Relaxed structures: Fm-3m Na2O(111) on P-31m SrSb2O6(11-20)

7 cells of Na2O(111) on 2 of SrSb2O6(11-20), with [2-31] along [1-101]; the film is strained by +4.7% and +3.5% in the plane and −2.5% along its normal. The learned potential PET-MAD placed the film on the substrate, for up to three pairs of terminations. DFT then relaxed up to 6 Å on each side of the interface, with the rest of the substrate held and the rest of the film rigid, and the same atoms of each slab alone.

The interface (84 Na, 126 O, 28 Sb and 14 Sr atoms), relaxed in r2SCAN+rVV10:
252
Lattice="5.3474 9.1558 0 -5.3474 9.1558 0 0 0 50.4" pbc="T T F"
O -3.76 7.448 7.467
O 1.588 7.448 7.467
O -3.759 10.859 7.47
O 1.588 10.859 7.47
O 1.15 4.577 8.052
O 1.15 13.732 8.052
Sb -3.043 6.115 8.532
Sb 2.304 6.115 8.532
Sr -5.229 9.154 8.483
Sr 0.118 9.154 8.483
Sb -3.044 12.194 8.534
Sb 2.303 12.194 8.534
O -1.768 4.576 8.798
O -1.768 13.732 8.798
O -1.649 7.312 9.459
O 3.698 7.312 9.459
O -1.65 10.996 9.46
O 3.697 10.996 9.46
O 1.461 2.849 10.294
O 1.457 6.308 10.289
O 1.461 12.005 10.294
O 1.457 15.464 10.289
O -3.776 9.155 10.501
O 1.571 9.155 10.501
Sr -0.131 4.577 11.056
Sr -0.131 13.733 11.056
Sb -2.668 7.623 11.155
Sb 2.68 7.623 11.155
Sb -2.666 10.686 11.157
Sb 2.681 10.686 11.157
O -1.534 9.153 11.759
O 3.814 9.153 11.759
O -1.559 2.849 12.157
O -1.562 6.303 12.156
O -1.559 12.005 12.157
O -1.562 15.459 12.156
O -3.781 7.43 12.81
O 1.566 7.43 12.81
O -3.781 10.881 12.81
O 1.566 10.881 12.81
O 1.566 4.578 13.156
O 1.566 13.734 13.156
Sr 0 0 13.807
Sb -2.674 6.104 13.807
Sb 2.674 6.104 13.807
Sr 0 9.156 13.807
Sb -2.674 12.208 13.807
Sb 2.674 12.208 13.807
O -1.566 4.578 14.457
O -1.566 13.734 14.457
O -1.566 7.43 14.803
O 3.781 7.43 14.803
O -1.566 10.881 14.803
O 3.781 10.881 14.803
O 1.566 2.852 15.453
O 1.566 6.303 15.453
O 1.566 12.008 15.453
O 1.566 15.459 15.453
O -3.781 9.156 15.799
O 1.566 9.156 15.799
Sr 0 4.578 16.45
Sb -2.674 7.63 16.45
Sb 2.674 7.63 16.45
Sb -2.674 10.682 16.45
Sb 2.674 10.682 16.45
Sr 0 13.734 16.45
O -1.566 9.156 17.1
O 3.781 9.156 17.1
O -1.566 2.852 17.446
O -1.566 6.303 17.446
O -1.566 12.008 17.446
O -1.566 15.459 17.446
O -3.781 7.43 18.096
O 1.566 7.43 18.096
O -3.781 10.881 18.096
O 1.566 10.881 18.096
O 1.566 4.578 18.442
O 1.566 13.734 18.442
Sr 0 0 19.093
Sb -2.674 6.104 19.093
Sb 2.674 6.104 19.093
Sr 0 9.156 19.093
Sb -2.674 12.208 19.093
Sb 2.674 12.208 19.093
O -1.566 4.578 19.743
O -1.566 13.734 19.743
O -1.576 7.461 20.014
O 3.744 7.486 20.011
O -1.601 10.828 20.01
O 3.702 10.849 20.046
O 1.569 2.798 20.735
O 1.611 6.346 20.791
O 1.551 12.03 20.776
O 1.639 15.431 20.812
O -3.799 9.067 21.265
O 1.476 9.21 21.366
Sb 2.749 7.667 21.728
Sb -2.629 10.66 21.701
Sb -2.513 7.551 21.758
Sb 2.708 10.79 21.794
Sr 0.072 13.734 21.79
Sr 0.188 4.568 21.864
O 3.865 9.235 22.103
O -1.459 9.159 22.192
O -1.4 2.893 22.577
O -1.227 6.386 22.617
O -1.416 11.932 22.578
O -1.244 15.658 22.603
O -3.592 10.896 23.437
O -3.289 7.372 23.599
O 2.032 7.572 23.596
Sr -5.125 8.896 23.554
O 2.064 4.739 23.674
O 1.904 11.005 23.661
Sr 0.186 9.255 23.833
O 2.152 13.759 24.25
Sb -2.348 12.207 24.361
O -0.715 4.576 24.452
Sb 3.263 6.184 24.451
Sb -1.905 6.205 24.558
Sb 3.463 12.175 24.56
O -0.972 13.684 24.644
O 4.392 10.537 24.899
O -0.427 7.284 25.158
Na 2.766 9.056 25.249
O -1.201 10.896 25.21
O -0.808 16.593 25.208
Na 0.663 12.269 25.378
Na 0.702 14.955 25.477
Na 0.832 5.088 25.605
Na -4.356 10.361 25.852
O -3.433 12.314 25.967
O 2.509 6.152 26.287
O -2.733 6.702 26.304
Na -1.158 9.031 26.41
O 3.265 12.346 26.516
O 1.152 9.601 26.841
Na 0.897 7.46 27.031
Na -1.891 13.332 27.056
O 0.187 13.689 27.318
Na 3.456 10.223 27.351
Na 0.374 3.04 27.545
Na -0.985 15.708 27.504
Na 2.31 14.008 27.558
Na -3.834 8.109 27.709
Na 0.168 11.45 27.708
O 0.353 0.833 27.924
Na -3.051 10.658 29.023
Na 1.123 9.451 29.111
Na -1.601 3.031 29.167
Na 1.862 5.729 29.248
Na -1.806 6.887 29.237
Na 4.828 8.584 29.453
Na 0.211 13.675 29.452
O 1.025 3.596 29.835
O 0.355 7.353 29.867
O -0.542 11.34 29.936
O -1.273 15.474 29.916
O -2.746 4.821 29.966
O -3.293 8.501 29.965
O 3.185 10.115 30.026
Na 0.191 1.516 30.547
Na -0.464 5.195 30.698
Na 2.536 7.904 30.731
Na -1.212 9.193 30.67
Na 1.691 11.737 30.736
Na -2.099 12.952 30.65
Na 1.124 15.746 30.71
Na 1.033 3.516 32.266
Na -2.786 4.824 32.266
Na 0.269 7.44 32.266
Na -3.55 8.748 32.266
Na 3.325 10.056 32.266
Na -0.495 11.364 32.266
Na -1.258 15.287 32.266
O 0.27 1.337 33.021
O -0.494 5.261 33.021
O 2.562 7.877 33.021
O -1.258 9.185 33.021
O 1.798 11.801 33.021
O -2.022 13.109 33.021
O 1.034 15.725 33.021
Na -1.257 3.081 33.775
Na 1.798 5.697 33.775
Na -2.021 7.005 33.775
Na 4.854 8.313 33.775
Na 1.034 9.621 33.775
Na -2.785 10.929 33.775
Na 0.271 13.545 33.775
Na 0.269 1.336 35.339
Na -0.495 5.26 35.339
Na 2.561 7.876 35.339
Na -1.258 9.184 35.339
Na 1.797 11.8 35.339
Na -2.022 13.107 35.339
Na 1.033 15.723 35.339
O -1.258 3.081 36.094
O 1.798 5.697 36.094
O -2.022 7.005 36.094
O 4.853 8.313 36.094
O 1.034 9.621 36.094
O -2.786 10.929 36.094
O 0.27 13.545 36.094
Na 1.034 3.517 36.848
Na -2.785 4.825 36.848
Na 0.271 7.441 36.848
Na -3.549 8.749 36.848
Na 3.326 10.057 36.848
Na -0.493 11.365 36.848
Na -1.257 15.289 36.848
Na -1.258 3.08 38.412
Na 1.797 5.696 38.412
Na -2.022 7.004 38.412
Na 4.853 8.312 38.412
Na 1.033 9.62 38.412
Na -2.786 10.928 38.412
Na 0.269 13.543 38.412
O 1.032 3.518 39.167
O -2.788 4.826 39.167
O 0.268 7.442 39.167
O -3.551 8.75 39.167
O 3.324 10.058 39.167
O -0.496 11.366 39.167
O -1.26 15.29 39.167
Na 0.28 1.337 39.91
Na -0.484 5.261 39.91
Na 2.571 7.877 39.91
Na -1.248 9.185 39.91
Na 1.807 11.801 39.91
Na -2.012 13.108 39.91
Na 1.044 15.725 39.91
Na 1.04 3.523 41.48
Na -2.779 4.831 41.48
Na 0.276 7.447 41.48
Na -3.543 8.755 41.48
Na 3.332 10.062 41.48
Na -0.487 11.37 41.48
Na -1.251 15.294 41.48
O 0.282 1.343 42.249
O -0.482 5.267 42.249
O 2.574 7.883 42.249
O -1.246 9.191 42.249
O 1.81 11.807 42.249
O -2.01 13.115 42.249
O 1.046 15.731 42.249
Na -1.239 3.087 43.014
Na 1.817 5.703 43.014
Na -2.003 7.011 43.014
Na 1.053 9.626 43.014
Na -2.767 10.934 43.014
Na 0.289 13.55 43.014
Na -0.475 17.474 43.014

The strained slab of Fm-3m Na2O(111) alone (84 Na and 42 O atoms), relaxed in r2SCAN+rVV10:
126
Lattice="5.3474 9.1558 0 -5.3474 9.1558 0 0 0 30.24" pbc="T T F"
Na 0.329 1.529 6.654
Na -0.435 5.453 6.654
Na 2.621 8.069 6.654
Na -1.199 9.377 6.654
Na 1.857 11.993 6.654
Na -1.963 13.301 6.654
Na 1.093 15.917 6.654
O -1.192 3.278 7.418
O 1.864 5.894 7.418
O -1.956 7.201 7.418
O 4.919 8.509 7.418
O 1.1 9.817 7.418
O -2.72 11.125 7.418
O 0.336 13.741 7.418
Na 1.1 3.714 8.176
Na -2.719 5.022 8.176
Na 0.336 7.638 8.176
Na -3.483 8.946 8.176
Na 3.392 10.254 8.176
Na -0.428 11.562 8.176
Na -1.192 15.486 8.176
Na -1.189 3.282 9.749
Na 1.867 5.898 9.749
Na -1.953 7.206 9.749
Na 4.922 8.514 9.749
Na 1.103 9.822 9.749
Na -2.717 11.13 9.749
Na 0.339 13.745 9.749
O 1.105 3.719 10.507
O -2.715 5.027 10.507
O 0.341 7.643 10.507
O -3.479 8.951 10.507
O 3.396 10.259 10.507
O -0.423 11.567 10.507
O -1.187 15.491 10.507
Na 0.342 1.541 11.256
Na -0.422 5.465 11.256
Na 2.634 8.081 11.256
Na -1.185 9.389 11.256
Na 1.87 12.005 11.256
Na -1.949 13.312 11.256
Na 1.106 15.928 11.256
Na 1.109 3.724 12.829
Na -2.71 5.032 12.829
Na 0.345 7.648 12.829
Na -3.474 8.956 12.829
Na 3.401 10.264 12.829
Na -0.418 11.572 12.829
Na -1.182 15.496 12.829
O 0.346 1.546 13.584
O -0.418 5.47 13.584
O 2.638 8.086 13.584
O -1.182 9.394 13.584
O 1.874 12.009 13.584
O -1.946 13.318 13.584
O 1.11 15.933 13.584
Na -1.181 3.289 14.337
Na 1.874 5.905 14.337
Na -1.945 7.213 14.337
Na 4.93 8.521 14.337
Na 1.11 9.829 14.337
Na -2.709 11.137 14.337
Na 0.347 13.753 14.337
Na 0.345 1.544 15.902
Na -0.419 5.468 15.902
Na 2.637 8.084 15.902
Na -1.182 9.392 15.902
Na 1.873 12.008 15.902
Na -1.946 13.316 15.902
Na 1.109 15.932 15.902
O -1.182 3.29 16.657
O 1.874 5.906 16.657
O -1.946 7.214 16.657
O 4.929 8.522 16.657
O 1.11 9.83 16.657
O -2.71 11.137 16.657
O 0.346 13.753 16.657
Na 1.11 3.725 17.41
Na -2.709 5.033 17.41
Na 0.347 7.649 17.41
Na -3.473 8.957 17.41
Na 3.402 10.265 17.41
Na -0.417 11.573 17.41
Na -1.181 15.497 17.41
Na -1.182 3.288 18.974
Na 1.873 5.904 18.974
Na -1.946 7.212 18.974
Na 4.929 8.52 18.974
Na 1.109 9.828 18.974
Na -2.71 11.136 18.974
Na 0.345 13.752 18.974
O 1.108 3.726 19.729
O -2.712 5.034 19.729
O 0.344 7.65 19.729
O -3.476 8.958 19.729
O 3.4 10.266 19.729
O -0.42 11.574 19.729
O -1.184 15.498 19.729
Na 0.356 1.545 20.473
Na -0.408 5.469 20.473
Na 2.647 8.085 20.473
Na -1.172 9.393 20.473
Na 1.883 12.009 20.473
Na -1.936 13.317 20.473
Na 1.12 15.933 20.473
Na 1.117 3.731 22.042
Na -2.703 5.039 22.042
Na 0.352 7.655 22.042
Na -3.467 8.963 22.042
Na 3.408 10.271 22.042
Na -0.411 11.579 22.042
Na -1.175 15.503 22.042
O 0.358 1.551 22.812
O -0.406 5.475 22.812
O 2.65 8.091 22.812
O -1.17 9.399 22.812
O 1.886 12.015 22.812
O -1.934 13.323 22.812
O 1.122 15.939 22.812
Na -1.163 3.295 23.576
Na 1.893 5.911 23.576
Na -1.927 7.219 23.576
Na 4.948 8.527 23.576
Na 1.129 9.835 23.576
Na -2.691 11.143 23.576
Na 0.365 13.759 23.576
